Relaxed structures: MgS/Hg0.25Zn0.75S0.875Te0.125 on ZnSe(001)

Each layer is strained to the substrate's lattice, and an alloy is one quasirandom cell.

Bulk Hg0.25Zn0.75S0.875Te0.125, strained in its (001) plane (4 Hg, 14 S, 2 Te and 12 Zn atoms), relaxed in r2SCAN+rVV10:
32
Lattice="7.9861 0 0 0 7.9861 0 0 0 11.0268" pbc="T T T"
Hg 0.059 0.012 0.61
Zn 3.968 0.03 0.658
Zn 0.007 3.96 0.674
Zn 3.979 3.968 0.679
S 5.986 3.821 1.865
S 5.877 0.165 1.967
S 1.998 3.964 1.987
S 2.125 0.031 2.103
Hg 5.99 5.944 3.21
Zn 1.953 5.964 3.25
Zn 2.03 2.024 3.407
Zn 5.929 2.035 3.363
S 7.955 2.05 4.546
S 0.102 5.956 4.626
S 4.019 2.045 4.803
Te 3.909 5.968 4.944
Hg 7.889 0.033 6.103
Zn 4.148 0.206 6.245
Hg 0.015 3.99 6.254
Zn 4.015 3.811 6.364
S 2.115 3.952 7.733
S 5.897 3.967 7.732
Te 2.065 0.008 7.762
S 5.91 0.028 7.768
Zn 5.954 2.018 9.049
Zn 5.911 5.967 9.022
Zn 2.036 5.801 9.149
Zn 2.019 2.147 9.163
S 7.966 2.149 10.261
S 7.95 5.832 10.283
S 3.994 2.017 10.4
S 4.006 5.97 10.449

A superlattice of the two layers (6 Hg, 24 Mg, 45 S, 3 Te and 18 Zn atoms), relaxed in r2SCAN:
96
Lattice="7.9861 0 0 0 7.9861 0 0 0 33.4796" pbc="T T T"
Mg 0.032 0.046 0.601
Mg 0.031 3.962 0.605
Mg 3.988 0.226 0.798
Mg 3.993 3.779 0.838
S 6.048 0.049 2.089
S 1.958 0.067 2.138
S 1.951 3.938 2.148
S 6.058 3.954 2.105
Mg 2 5.997 3.476
Mg 6.008 5.998 3.463
Mg 1.963 1.999 3.603
Mg 6.049 1.997 3.558
S 4.017 2.001 4.926
S 0.006 5.994 4.905
S 4.008 5.993 4.882
S 0 2 5.015
Mg 4.006 4.009 6.321
Mg 4.006 7.978 6.318
Mg 0.008 4.027 6.356
Mg 0.009 7.959 6.352
S 2.015 4.002 7.745
S 5.991 4.003 7.747
S 2.015 7.981 7.737
S 5.992 7.981 7.739
Mg 2.002 1.994 9.148
Mg 6.001 1.994 9.144
Mg 2.005 5.996 9.157
Mg 5.998 5.996 9.151
S 4.004 1.982 10.549
S 4.005 6.004 10.544
S 0.005 1.992 10.564
S 0.003 5.994 10.557
Mg 4.008 4 11.924
Mg 7.98 3.998 11.972
Mg 4.009 7.978 11.974
Mg 7.98 7.98 11.984
S 2.026 4.016 13.323
S 5.968 4.005 13.361
S 2.006 7.957 13.369
S 5.989 7.971 13.409
Mg 2.031 2.01 14.7
Mg 5.948 2.013 14.779
Mg 2.023 5.967 14.797
Mg 5.968 5.967 14.826
S 0.031 2.128 16.036
S 3.948 1.987 16.183
S 0.015 5.851 16.166
S 3.981 5.993 16.268
Hg 0.06 0.049 17.502
Zn 3.964 0.03 17.52
Zn 0.054 3.925 17.51
Zn 3.956 3.959 17.5
S 5.99 3.799 18.672
S 5.872 0.161 18.834
S 2.008 3.953 18.861
S 2.129 0.029 18.983
Hg 5.978 5.909 20.041
Zn 1.939 5.958 20.131
Zn 5.929 2.042 20.221
Zn 2.035 2.021 20.279
S 7.951 2.047 21.418
S 0.079 5.947 21.494
S 4.024 2.047 21.674
Te 3.913 5.963 21.805
Hg 7.889 0.027 22.979
Zn 4.145 0.201 23.112
Hg 0.007 3.986 23.134
Zn 4.007 3.812 23.24
Te 2.067 0.012 24.645
S 5.899 0.028 24.649
S 2.112 3.949 24.619
S 5.881 3.96 24.614
Zn 5.914 2.013 25.942
Zn 5.901 5.965 25.897
Zn 2.048 5.803 26.034
Zn 2.016 2.149 26.063
S 7.94 2.155 27.137
S 7.941 5.821 27.147
S 3.981 2.023 27.337
S 4.008 5.967 27.361
Hg 0.032 0.004 28.478
Zn 3.962 0.021 28.621
Zn 7.952 3.962 28.58
Zn 3.984 3.979 28.655
S 5.895 0.158 29.909
S 6.001 3.862 29.865
S 1.942 3.971 29.908
S 2.069 0.021 30.012
Zn 1.869 5.963 31.181
Hg 6.061 5.994 31.25
Zn 1.979 2.024 31.3
Zn 5.964 2.02 31.311
S 3.977 2.024 32.634
S 7.974 2.006 32.6
S 0.137 5.995 32.744
Te 3.849 5.977 32.817
